Relaxed surfaces of HfTaB2 (Amm2)

Miller indices refer to the conventional cell with roughly a = 3.2 Å, b = 3.4 Å, c = 9.0 Å. A slab's termination, or an adsorbate's site, needn't be the most stable one. Unless it was free, the lattice is the bulk crystal's, which may come from another functional.

A (001) slab (4 B, 2 Hf and 2 Ta atoms), relaxed in RPBE with the first 4 atoms held:
8
Lattice="3.1842 0 0 0 3.4048 0 0 0 22.1648" pbc="T T F"
Hf 0 0 6.309
B 1.592 1.702 7.177
B 0 1.702 8.128
Ta 1.592 0 8.868
Hf 0 1.702 10.845
B 1.592 0 11.745
B 0 0 12.704
Ta 1.592 1.702 13.393

A (001) slab with F added as an adsorbate (16 B, 1 F, 8 Hf and 8 Ta atoms), relaxed in RPBE with the first 16 atoms held:
33
Lattice="0 6.8095 0 -6.3683 -3.4048 0 0 0 22.1648" pbc="T T F"
Ta -4.776 -1.702 6.33
Ta -4.776 1.702 6.33
Ta -1.592 1.702 6.33
Ta -1.592 5.107 6.33
B -3.184 0 7.009
B 0 0 7.009
B -3.184 3.405 7.009
B 0 3.405 7.009
B -4.776 0 7.991
B -1.592 0 7.991
B -4.776 3.405 7.991
B -1.592 3.405 7.991
Hf -3.184 -1.702 8.868
Hf -3.184 1.702 8.868
Hf 0 1.702 8.868
Hf 0 5.107 8.868
Ta -4.776 0 10.844
Ta -1.588 0 10.841
Ta -4.776 3.405 10.828
Ta -1.596 3.405 10.841
B -3.181 -1.693 11.577
B -3.181 1.693 11.577
B -0.004 1.711 11.577
B -0.004 5.098 11.577
B -4.776 -1.724 12.515
B -4.776 1.724 12.515
B -1.592 1.702 12.55
B -1.592 5.107 12.55
Hf -6.308 0 13.45
Hf -3.244 0 13.45
Hf -6.358 3.405 13.367
Hf -3.195 3.405 13.367
F -4.776 0 15.039

A (001) slab with F added as an adsorbate (16 B, 1 F, 8 Hf and 8 Ta atoms), relaxed in RPBE with the first 16 atoms held:
33
Lattice="0 6.8095 0 -6.3683 -3.4048 0 0 0 22.1648" pbc="T T F"
Hf -3.184 0 6.309
Hf 0 0 6.309
Hf -3.184 3.405 6.309
Hf 0 3.405 6.309
B -4.776 -1.702 7.177
B -4.776 1.702 7.177
B -1.592 1.702 7.177
B -1.592 5.107 7.177
B -3.184 -1.702 8.128
B -3.184 1.702 8.128
B 0 1.702 8.128
B 0 5.107 8.128
Ta -4.776 0 8.868
Ta -1.592 0 8.868
Ta -4.776 3.405 8.868
Ta -1.592 3.405 8.868
Hf -3.181 1.703 10.846
Hf -0.003 1.703 10.845
Hf -3.175 5.107 10.845
Hf -0.009 5.107 10.845
B -4.776 0 11.716
B -4.776 3.405 11.716
B -1.592 0.021 11.756
B -1.592 3.384 11.756
B -3.179 0.014 12.71
B -0.005 0.014 12.71
B -3.179 3.391 12.71
B -0.005 3.391 12.71
Ta -4.737 -1.702 13.348
Ta -4.816 1.703 13.348
Ta -1.592 5.107 13.381
Ta -1.592 1.702 13.535
F -1.594 1.702 15.464

A (001) slab with F added as an adsorbate (16 B, 1 F, 8 Hf and 8 Ta atoms), relaxed in RPBE with the first 16 atoms held:
33
Lattice="0 6.8095 0 -6.3683 -3.4048 0 0 0 22.1648" pbc="T T F"
Ta -4.776 -1.702 6.33
Ta -4.776 1.702 6.33
Ta -1.592 1.702 6.33
Ta -1.592 5.107 6.33
B -3.184 0 7.009
B 0 0 7.009
B -3.184 3.405 7.009
B 0 3.405 7.009
B -4.776 0 7.991
B -1.592 0 7.991
B -4.776 3.405 7.991
B -1.592 3.405 7.991
Hf -3.184 -1.702 8.868
Hf -3.184 1.702 8.868
Hf 0 1.702 8.868
Hf 0 5.107 8.868
Ta -4.786 0 10.841
Ta -1.593 0 10.838
Ta -4.774 3.405 10.837
Ta -1.582 3.405 10.841
B -3.184 -1.702 11.572
B -3.184 1.702 11.572
B 0 1.686 11.586
B 0 5.124 11.586
B -4.778 -1.71 12.543
B -4.778 1.71 12.543
B -1.591 1.695 12.543
B -1.591 5.114 12.543
Hf -3.2 0 13.364
Hf -3.167 3.405 13.363
Hf 0 3.405 13.369
Hf 0 0 13.506
F -0.032 0 15.484
